Relaxed structures: amorphous PYO4 on 4H-SiC

The learned potential PET-MAD made the insulator by melting and quenching. DFT then relaxed each cell, the stacks only partly.

A periodic stack with two interfaces, and hydrogen caps where the channel is cut (C120H24O76P16Si120Y16), relaxed in r2SCAN:
372
Lattice="9.2284 5.328 0 -9.2284 5.328 0 0 0 45.2261" pbc="T T T"
Si 4.607 2.659 -0.001
Si -3.132 5.318 0.027
Si 0.055 5.407 0.038
Si -1.532 7.927 0.004
Si 1.591 8.032 0.008
Si -4.617 2.677 0.1
Si -6.155 5.335 0.117
Si 6.119 5.315 0.055
C -1.529 4.476 0.537
C -3.062 1.793 0.622
C -0.002 1.768 0.585
C 3.053 1.791 0.603
C -7.698 4.47 0.648
C 1.533 4.457 0.624
C -3.08 7.085 0.621
C -1.533 9.737 0.563
C -4.622 4.446 0.723
C 4.602 4.429 0.671
C 0.029 7.145 0.656
C 3.091 7.109 0.653
Si -3.072 1.778 2.513
Si 0.002 1.77 2.482
Si 3.065 1.783 2.502
Si -7.697 4.449 2.522
Si -1.535 4.445 2.489
Si 1.538 4.441 2.503
Si 4.609 4.437 2.522
Si -3.077 7.1 2.514
Si 0.008 7.113 2.526
Si 3.079 7.101 2.522
Si -1.533 9.758 2.489
Si -4.615 4.442 2.565
C -1.538 0.888 3.142
C 1.538 0.888 3.142
C -6.152 3.552 3.142
C -3.076 3.552 3.142
C 0 3.552 3.142
C 3.076 3.552 3.142
C 6.152 3.552 3.142
C -4.614 6.216 3.142
C -1.538 6.216 3.142
C 1.538 6.216 3.142
C 4.614 6.216 3.142
C 0 8.88 3.142
Si -1.538 0.888 5.036
Si 1.538 0.888 5.036
Si -6.152 3.552 5.036
Si -3.076 3.552 5.036
Si 0 3.552 5.036
Si 3.076 3.552 5.036
Si 6.152 3.552 5.036
Si -4.614 6.216 5.036
Si -1.538 6.216 5.036
Si 1.538 6.216 5.036
Si 4.614 6.216 5.036
Si 0 8.88 5.036
C -3.076 1.776 5.666
C 0 1.776 5.666
C 3.076 1.776 5.666
C -7.69 4.44 5.666
C -4.614 4.44 5.666
C -1.538 4.44 5.666
C 1.538 4.44 5.666
C 4.614 4.44 5.666
C 7.69 4.44 5.666
C -3.076 7.104 5.666
C 0 7.104 5.666
C 3.076 7.104 5.666
Si -3.076 1.776 7.554
Si 0 1.776 7.554
Si 3.076 1.776 7.554
Si -7.69 4.44 7.554
Si -4.614 4.44 7.554
Si -1.538 4.44 7.554
Si 1.538 4.44 7.554
Si 4.614 4.44 7.554
Si 7.69 4.44 7.554
Si -3.076 7.104 7.554
Si 0 7.104 7.554
Si 3.076 7.104 7.554
C 0 0 8.178
C -4.614 2.664 8.178
C -1.538 2.664 8.178
C 1.538 2.664 8.178
C 4.614 2.664 8.178
C -6.152 5.328 8.178
C -3.076 5.328 8.178
C 0 5.328 8.178
C 3.076 5.328 8.178
C 6.152 5.328 8.178
C -1.538 7.992 8.178
C 1.538 7.992 8.178
Si 0 0 10.071
Si -4.614 2.664 10.071
Si -1.538 2.664 10.071
Si 1.538 2.664 10.071
Si 4.614 2.664 10.071
Si -6.152 5.328 10.071
Si -3.076 5.328 10.071
Si 0 5.328 10.071
Si 3.076 5.328 10.071
Si 6.152 5.328 10.071
Si -1.538 7.992 10.071
Si 1.538 7.992 10.071
C -3.076 1.776 10.702
C 0 1.776 10.702
C 3.076 1.776 10.702
C -7.69 4.44 10.702
C -4.614 4.44 10.702
C -1.538 4.44 10.702
C 1.538 4.44 10.702
C 4.614 4.44 10.702
C 7.69 4.44 10.702
C -3.076 7.104 10.702
C 0 7.104 10.702
C 3.076 7.104 10.702
H -3.076 1.776 11.772
H 0 1.776 11.772
H 3.076 1.776 11.772
H -7.69 4.44 11.772
H -4.614 4.44 11.772
H -1.538 4.44 11.772
H 1.538 4.44 11.772
H 4.614 4.44 11.772
H 7.69 4.44 11.772
H -3.076 7.104 11.772
H 0 7.104 11.772
H 3.076 7.104 11.772
H -3.076 1.776 15.632
H 0 1.776 15.632
H 3.076 1.776 15.632
H -7.69 4.44 15.632
H -4.614 4.44 15.632
H -1.538 4.44 15.632
H 1.538 4.44 15.632
H 4.614 4.44 15.632
H 7.69 4.44 15.632
H -3.076 7.104 15.632
H 0 7.104 15.632
H 3.076 7.104 15.632
C -3.076 1.776 16.702
C 0 1.776 16.702
C 3.076 1.776 16.702
C -7.69 4.44 16.702
C -4.614 4.44 16.702
C -1.538 4.44 16.702
C 1.538 4.44 16.702
C 4.614 4.44 16.702
C 7.69 4.44 16.702
C -3.076 7.104 16.702
C 0 7.104 16.702
C 3.076 7.104 16.702
Si 0 0 17.333
Si -4.614 2.664 17.333
Si -1.538 2.664 17.333
Si 1.538 2.664 17.333
Si 4.614 2.664 17.333
Si -6.152 5.328 17.333
Si -3.076 5.328 17.333
Si 0 5.328 17.333
Si 3.076 5.328 17.333
Si 6.152 5.328 17.333
Si -1.538 7.992 17.333
Si 1.538 7.992 17.333
C 0 0 19.227
C -4.614 2.664 19.227
C -1.538 2.664 19.227
C 1.538 2.664 19.227
C 4.614 2.664 19.227
C -6.152 5.328 19.227
C -3.076 5.328 19.227
C 0 5.328 19.227
C 3.076 5.328 19.227
C 6.152 5.328 19.227
C -1.538 7.992 19.227
C 1.538 7.992 19.227
Si -3.076 1.776 19.85
Si 0 1.776 19.85
Si 3.076 1.776 19.85
Si -7.69 4.44 19.85
Si -4.614 4.44 19.85
Si -1.538 4.44 19.85
Si 1.538 4.44 19.85
Si 4.614 4.44 19.85
Si 7.69 4.44 19.85
Si -3.076 7.104 19.85
Si 0 7.104 19.85
Si 3.076 7.104 19.85
C -3.076 1.776 21.738
C 0 1.776 21.738
C 3.076 1.776 21.738
C -7.69 4.44 21.738
C -4.614 4.44 21.738
C -1.538 4.44 21.738
C 1.538 4.44 21.738
C 4.614 4.44 21.738
C 7.69 4.44 21.738
C -3.076 7.104 21.738
C 0 7.104 21.738
C 3.076 7.104 21.738
Si -1.538 0.888 22.369
Si 1.538 0.888 22.369
Si -6.152 3.552 22.369
Si -3.076 3.552 22.369
Si 0 3.552 22.369
Si 3.076 3.552 22.369
Si 6.152 3.552 22.369
Si -4.614 6.216 22.369
Si -1.538 6.216 22.369
Si 1.538 6.216 22.369
Si 4.614 6.216 22.369
Si 0 8.88 22.369
C -1.538 0.888 24.262
C 1.538 0.888 24.262
C -6.152 3.552 24.262
C -3.076 3.552 24.262
C 0 3.552 24.262
C 3.076 3.552 24.262
C 6.152 3.552 24.262
C -4.614 6.216 24.262
C -1.538 6.216 24.262
C 1.538 6.216 24.262
C 4.614 6.216 24.262
C 0 8.88 24.262
Si 4.618 4.437 24.84
Si -3.085 1.781 24.937
Si -0.011 1.778 24.885
Si 3.08 1.779 24.852
Si -4.61 4.443 24.897
Si -1.539 4.439 24.91
Si 1.533 4.433 24.879
Si 7.687 4.446 24.917
Si -3.068 7.098 24.901
Si -0.005 7.096 24.886
Si 3.079 7.091 24.875
Si 1.536 9.759 24.873
C 3.078 1.785 26.722
C 4.62 4.421 26.674
C -0.022 1.768 26.77
C -1.545 4.432 26.771
C 1.53 4.414 26.771
C -4.624 4.453 26.805
C -3.066 7.095 26.791
C -0.003 7.085 26.755
C 3.075 7.054 26.77
C 1.541 9.735 26.775
C 7.681 4.459 26.869
C 6.107 7.113 26.909
Si 1.521 2.645 27.316
Si 3.085 5.247 27.322
Si -6.155 5.353 27.316
Si 1.53 7.922 27.322
Si -4.597 7.99 27.303
Si -9.207 5.339 27.372
Si -0.008 5.309 27.436
Si 6.083 5.305 27.432
Si 4.532 8.026 27.436
Si -1.546 2.691 27.514
Si -3.055 5.325 27.478
Si -1.521 7.966 27.456
O 1.536 2.377 28.991
O 4.586 2.86 28.959
O 3.237 4.965 28.961
O 0.067 5.289 29.024
O -6.348 5.586 28.98
O 1.631 7.78 29.008
O -1.381 7.977 29.038
O -1.471 2.759 29.105
O 5.707 5.116 29.067
O -3.031 5.301 29.076
O -8.846 5.437 29.08
O 4.096 8.251 29.064
P 1.625 0.958 29.613
P 4.488 4.28 29.653
P 2.887 7.958 30.016
Y -1.457 4.567 30.316
Y -0.152 8.567 30.617
O 3.156 6.761 30.844
O 2.29 9.085 30.859
O 7.567 4.646 31.023
O 1.713 1.011 31.086
O 4.378 4.116 31.102
O -0.398 6.447 31.682
O -4.414 3.649 31.766
O 5.868 6.146 32.163
P 6.993 5.161 32.328
O -1.927 3.857 32.477
Y -5.959 5.271 32.466
P -3.41 4.004 32.887
Y 3.949 6.799 32.957
P 0.285 6.876 32.99
O 0.139 8.414 32.986
O 8.152 5.875 33.09
O 6.641 3.947 33.247
O 1.664 6.364 33.205
O -3.789 5.447 33.259
O -6.107 6.926 33.813
O 2.93 8.851 33.897
O -3.631 2.953 33.991
Y 4.724 3.11 34.145
O 3.897 5.055 34.309
O -0.609 6.37 34.251
Y -1.499 2.3 34.523
Y -0.663 9.725 34.782
O -0.01 3.964 34.885
O 0.175 1.041 35.258
P -0.09 5.376 35.394
O 6.534 5.905 35.366
P 2.661 8.84 35.42
O 1.172 8.876 35.674
Y 2.173 1.42 35.797
O -5.909 4.803 36.019
O 1.143 5.89 36.041
O 3.408 7.688 36.144
O -2.615 8.859 36.059
O 3.789 2.941 36.178
Y 3.225 5.315 36.307
O -1.277 5.526 36.416
O -2.62 3.37 36.466
P 6.518 5.001 36.596
P -1.868 4.354 37.37
O 5.192 5.061 37.376
O 7.765 5.331 37.397
Y -4.74 3.939 37.82
O 1.428 0.974 38.051
O -0.753 3.648 38.104
Y -4.272 8.012 38.059
O -2.9 5.147 38.162
O 2.577 4.158 38.251
O -5.411 6.173 38.618
Y -0.572 1.486 38.89
O -6.688 4.112 38.854
P -6.818 5.624 39.074
O -2.359 8.466 39.093
O -3.903 2.427 39.177
O 3.701 5.96 39.524
O 6.391 5.612 39.568
P 2.985 4.482 39.666
P 5.128 6.516 39.982
O 4.178 3.592 40.064
P 7.166 4.197 40.101
O -0.651 10.105 40.211
O -7.297 5.939 40.471
O 1.953 4.528 40.747
O -0.758 2.229 40.86
O 6.619 4.019 41.489
O 5.176 6.514 41.472
O -5.034 4.293 41.588
O -1.298 5.626 41.741
O 0.151 7.649 41.712
Y 1.424 9.473 42.03
Y 0.115 3.77 42.084
Y 7.515 6.197 42.305
Y 4.469 4.282 42.425
P -0.638 6.693 42.569
P -4.725 4.391 43.028
O -1.466 2.678 43.536
O 1.409 2.821 43.53
O 0.015 10.588 43.476
O -3.478 5.171 43.574
O 3.112 5.334 43.623
O 0.195 5.691 43.583
O -1.505 7.539 43.574
O -4.588 7.947 43.629
O -4.611 2.967 43.671
O -5.998 5.137 43.658
O 6.053 5.331 43.673
O 1.702 8.19 43.656
Si 1.516 2.697 45.132
Si -1.517 2.673 45.173
Si 3.081 5.339 45.215
Si 0.01 10.646 45.151

A periodic stack with two interfaces, and hydrogen caps where the channel is cut (C120H24O76P16Si120Y16), relaxed in r2SCAN:
372
Lattice="9.2284 5.328 0 -9.2284 5.328 0 0 0 45.5806" pbc="T T T"
Si 6.172 5.327 0.005
Si -4.577 7.93 0.003
Si 0.009 10.611 0.026
Si -3.04 5.348 0.068
C -3.087 1.783 0.576
C 0.003 1.777 0.556
C -1.491 4.422 0.631
C 1.558 4.448 0.571
C 4.63 4.419 0.573
C 0.018 7.08 0.586
C 3.088 7.094 0.586
C 3.074 1.776 0.662
C -4.617 4.445 0.653
C -3.046 7.098 0.703
C 1.542 9.745 0.667
C -1.547 9.76 0.653
Si -3.081 1.785 2.488
Si 0.003 1.783 2.482
Si 3.075 1.781 2.514
Si -4.618 4.444 2.509
Si -1.523 4.442 2.503
Si 4.613 4.44 2.482
Si 7.687 4.44 2.516
Si 1.54 4.452 2.47
Si -3.071 7.111 2.535
Si 0.004 7.101 2.473
Si 3.077 7.107 2.475
Si 1.541 9.764 2.516
C -1.538 0.888 3.142
C 1.538 0.888 3.142
C -6.152 3.552 3.142
C -3.076 3.552 3.142
C 0 3.552 3.142
C 3.076 3.552 3.142
C 6.152 3.552 3.142
C -4.614 6.216 3.142
C -1.538 6.216 3.142
C 1.538 6.216 3.142
C 4.614 6.216 3.142
C 0 8.88 3.142
Si -1.538 0.888 5.036
Si 1.538 0.888 5.036
Si -6.152 3.552 5.036
Si -3.076 3.552 5.036
Si 0 3.552 5.036
Si 3.076 3.552 5.036
Si 6.152 3.552 5.036
Si -4.614 6.216 5.036
Si -1.538 6.216 5.036
Si 1.538 6.216 5.036
Si 4.614 6.216 5.036
Si 0 8.88 5.036
C -3.076 1.776 5.666
C 0 1.776 5.666
C 3.076 1.776 5.666
C -7.69 4.44 5.666
C -4.614 4.44 5.666
C -1.538 4.44 5.666
C 1.538 4.44 5.666
C 4.614 4.44 5.666
C 7.69 4.44 5.666
C -3.076 7.104 5.666
C 0 7.104 5.666
C 3.076 7.104 5.666
Si -3.076 1.776 7.554
Si 0 1.776 7.554
Si 3.076 1.776 7.554
Si -7.69 4.44 7.554
Si -4.614 4.44 7.554
Si -1.538 4.44 7.554
Si 1.538 4.44 7.554
Si 4.614 4.44 7.554
Si 7.69 4.44 7.554
Si -3.076 7.104 7.554
Si 0 7.104 7.554
Si 3.076 7.104 7.554
C 0 0 8.178
C -4.614 2.664 8.178
C -1.538 2.664 8.178
C 1.538 2.664 8.178
C 4.614 2.664 8.178
C -6.152 5.328 8.178
C -3.076 5.328 8.178
C 0 5.328 8.178
C 3.076 5.328 8.178
C 6.152 5.328 8.178
C -1.538 7.992 8.178
C 1.538 7.992 8.178
Si 0 0 10.071
Si -4.614 2.664 10.071
Si -1.538 2.664 10.071
Si 1.538 2.664 10.071
Si 4.614 2.664 10.071
Si -6.152 5.328 10.071
Si -3.076 5.328 10.071
Si 0 5.328 10.071
Si 3.076 5.328 10.071
Si 6.152 5.328 10.071
Si -1.538 7.992 10.071
Si 1.538 7.992 10.071
C -3.076 1.776 10.702
C 0 1.776 10.702
C 3.076 1.776 10.702
C -7.69 4.44 10.702
C -4.614 4.44 10.702
C -1.538 4.44 10.702
C 1.538 4.44 10.702
C 4.614 4.44 10.702
C 7.69 4.44 10.702
C -3.076 7.104 10.702
C 0 7.104 10.702
C 3.076 7.104 10.702
H -3.076 1.776 11.772
H 0 1.776 11.772
H 3.076 1.776 11.772
H -7.69 4.44 11.772
H -4.614 4.44 11.772
H -1.538 4.44 11.772
H 1.538 4.44 11.772
H 4.614 4.44 11.772
H 7.69 4.44 11.772
H -3.076 7.104 11.772
H 0 7.104 11.772
H 3.076 7.104 11.772
H -3.076 1.776 15.632
H 0 1.776 15.632
H 3.076 1.776 15.632
H -7.69 4.44 15.632
H -4.614 4.44 15.632
H -1.538 4.44 15.632
H 1.538 4.44 15.632
H 4.614 4.44 15.632
H 7.69 4.44 15.632
H -3.076 7.104 15.632
H 0 7.104 15.632
H 3.076 7.104 15.632
C -3.076 1.776 16.702
C 0 1.776 16.702
C 3.076 1.776 16.702
C -7.69 4.44 16.702
C -4.614 4.44 16.702
C -1.538 4.44 16.702
C 1.538 4.44 16.702
C 4.614 4.44 16.702
C 7.69 4.44 16.702
C -3.076 7.104 16.702
C 0 7.104 16.702
C 3.076 7.104 16.702
Si 0 0 17.333
Si -4.614 2.664 17.333
Si -1.538 2.664 17.333
Si 1.538 2.664 17.333
Si 4.614 2.664 17.333
Si -6.152 5.328 17.333
Si -3.076 5.328 17.333
Si 0 5.328 17.333
Si 3.076 5.328 17.333
Si 6.152 5.328 17.333
Si -1.538 7.992 17.333
Si 1.538 7.992 17.333
C 0 0 19.227
C -4.614 2.664 19.227
C -1.538 2.664 19.227
C 1.538 2.664 19.227
C 4.614 2.664 19.227
C -6.152 5.328 19.227
C -3.076 5.328 19.227
C 0 5.328 19.227
C 3.076 5.328 19.227
C 6.152 5.328 19.227
C -1.538 7.992 19.227
C 1.538 7.992 19.227
Si -3.076 1.776 19.85
Si 0 1.776 19.85
Si 3.076 1.776 19.85
Si -7.69 4.44 19.85
Si -4.614 4.44 19.85
Si -1.538 4.44 19.85
Si 1.538 4.44 19.85
Si 4.614 4.44 19.85
Si 7.69 4.44 19.85
Si -3.076 7.104 19.85
Si 0 7.104 19.85
Si 3.076 7.104 19.85
C -3.076 1.776 21.738
C 0 1.776 21.738
C 3.076 1.776 21.738
C -7.69 4.44 21.738
C -4.614 4.44 21.738
C -1.538 4.44 21.738
C 1.538 4.44 21.738
C 4.614 4.44 21.738
C 7.69 4.44 21.738
C -3.076 7.104 21.738
C 0 7.104 21.738
C 3.076 7.104 21.738
Si -1.538 0.888 22.368
Si 1.538 0.888 22.368
Si -6.152 3.552 22.368
Si -3.076 3.552 22.368
Si 0 3.552 22.368
Si 3.076 3.552 22.368
Si 6.152 3.552 22.368
Si -4.614 6.216 22.368
Si -1.538 6.216 22.368
Si 1.538 6.216 22.368
Si 4.614 6.216 22.368
Si 0 8.88 22.368
C -1.538 0.888 24.262
C 1.538 0.888 24.262
C -6.152 3.552 24.262
C -3.076 3.552 24.262
C 0 3.552 24.262
C 3.076 3.552 24.262
C 6.152 3.552 24.262
C -4.614 6.216 24.262
C -1.538 6.216 24.262
C 1.538 6.216 24.262
C 4.614 6.216 24.262
C 0 8.88 24.262
Si 4.617 4.434 24.829
Si -0.004 1.777 24.932
Si 3.072 1.777 24.907
Si -4.626 4.441 24.898
Si -1.537 4.444 24.91
Si 1.535 4.446 24.895
Si -3.077 7.108 24.863
Si -0.008 7.105 24.887
Si 3.079 7.108 24.897
Si 6.153 7.099 24.883
Si -1.527 9.767 24.919
Si 1.536 9.756 24.91
C 4.623 4.424 26.655
C -3.112 7.111 26.702
C -0.031 7.107 26.749
C 3.048 1.784 26.811
C -4.66 4.433 26.787
C -1.551 4.451 26.819
C 1.531 4.479 26.78
C 3.091 7.105 26.819
C 6.146 7.085 26.772
C 1.531 9.725 26.825
C -0.016 1.783 26.87
C -1.513 9.769 26.851
Si 4.612 2.667 27.314
Si 3.12 5.303 27.307
Si 6.138 5.287 27.327
Si -4.588 2.671 27.405
Si -1.583 2.678 27.425
Si -6.19 5.34 27.43
Si -3.128 5.375 27.394
Si -0.017 5.366 27.408
Si 1.501 7.913 27.414
Si 1.521 2.732 27.506
Si -9.192 5.322 27.479
Si -1.588 7.953 27.472
O 3.447 5.18 28.932
O -3.373 5.455 28.938
O 4.609 2.941 28.979
O 5.92 5.093 28.978
O -1.804 7.755 29.02
O -4.373 2.646 29.067
O -1.851 2.729 29.08
O 1.49 2.93 29.071
O -6.428 5.43 29.085
O -0.017 5.545 29.07
O 1.437 7.598 29.054
O -8.931 5.302 29.155
P 4.647 4.404 29.582
P -3.121 2.706 30.031
P -7.652 5.359 30.095
P 0.756 6.562 30.052
O 1.745 5.711 30.783
Y -3.027 6.266 30.899
O 6.186 6.834 30.936
O 1.531 1.233 31.041
O -3.18 3.9 30.962
O 4.52 4.36 31.036
O -0.188 7.231 30.996
O 1.769 9.521 31.017
Y 1.372 3.529 31.21
O -2.609 8.083 31.905
O -0.703 3.516 32.16
O -4.868 6.396 32.219
O -1.809 5.695 32.844
Y -2.903 2.529 32.917
O 2.679 3.655 32.87
Y -6.653 5.386 32.883
Y 4.821 3.103 33.01
O -5.171 3.173 33.037
Y -0.901 7.821 33.081
P -0.851 4.567 33.315
O 0.491 5.239 33.541
O 0.998 9.108 33.856
O 4.816 5.267 34.087
O 7.125 6.235 34.092
O 1.338 1.371 34.241
O -1.579 3.777 34.418
O -2.473 9.058 34.355
P -5.336 3.162 34.55
Y 2.5 4.89 34.539
P 6.241 5.127 34.738
O -5.714 4.566 34.999
O 2.646 7.532 34.961
O -4.066 2.647 35.184
O 0.097 7.271 35.221
P 1.136 8.342 35.187
O 3.928 3.039 35.319
P 1.05 2.041 35.565
O 1.162 3.55 35.582
O 6.244 5.416 36.224
O -0.181 1.566 36.299
O 1.329 9.148 36.435
Y -2.237 2.165 36.471
O 2.262 1.574 36.551
P 3.715 2.365 36.661
O -4.639 6.51 36.979
Y -6.147 4.856 37.307
O -2.024 4.308 37.71
O 3.503 3.329 37.799
O 3.869 6.105 37.934
O -5.173 3.278 38.294
O -3.147 1.861 38.483
P 4.567 7.24 38.711
P -1.704 5.123 38.899
O -2.863 6.144 39.215
O -6.765 5.457 39.3
Y 4.086 4.562 39.457
O -3.171 8.651 39.505
O 4.218 6.868 40.191
P -2.851 7.427 40.305
P -6.787 5.19 40.768
O -1.48 7.288 40.946
O 2.34 4.35 40.962
O -5.769 4.158 41.293
O -8.195 4.772 41.253
O -3.997 7.12 41.265
O 1.225 7.002 41.523
O -0.639 2.757 41.638
Y 0.383 5.139 41.626
O -6.547 6.542 41.555
O 5.107 4.832 41.782
O -2.678 4.118 41.86
O 7.676 4.971 41.873
O 6.281 6.997 42.036
Y 3.223 7.273 42.269
P -1.991 2.898 42.352
P 6.358 5.429 42.388
Y -0.143 8.491 42.444
Y 0.672 1.193 42.598
Y 3.439 3.396 42.573
Y -4.468 5.444 42.714
O 0.056 5.239 43.797
O 3.171 5.323 43.822
O -1.598 2.667 43.86
O 1.663 2.695 43.884
O -4.684 2.818 43.872
O 6.223 5.363 43.924
O 1.599 8.022 43.892
O -6.25 5.378 43.985
O -4.558 7.712 43.993
O -1.556 8.005 43.962
O -0.002 10.469 44.007
O -2.932 5.321 44.086
Si 0.016 5.339 45.403
Si -4.636 2.725 45.477
Si 1.58 2.687 45.526
Si 3.095 5.349 45.454
Si -1.542 7.991 45.542
Si 1.556 8.013 45.497
Si -1.556 2.689 45.559
Si -6.173 5.344 45.575
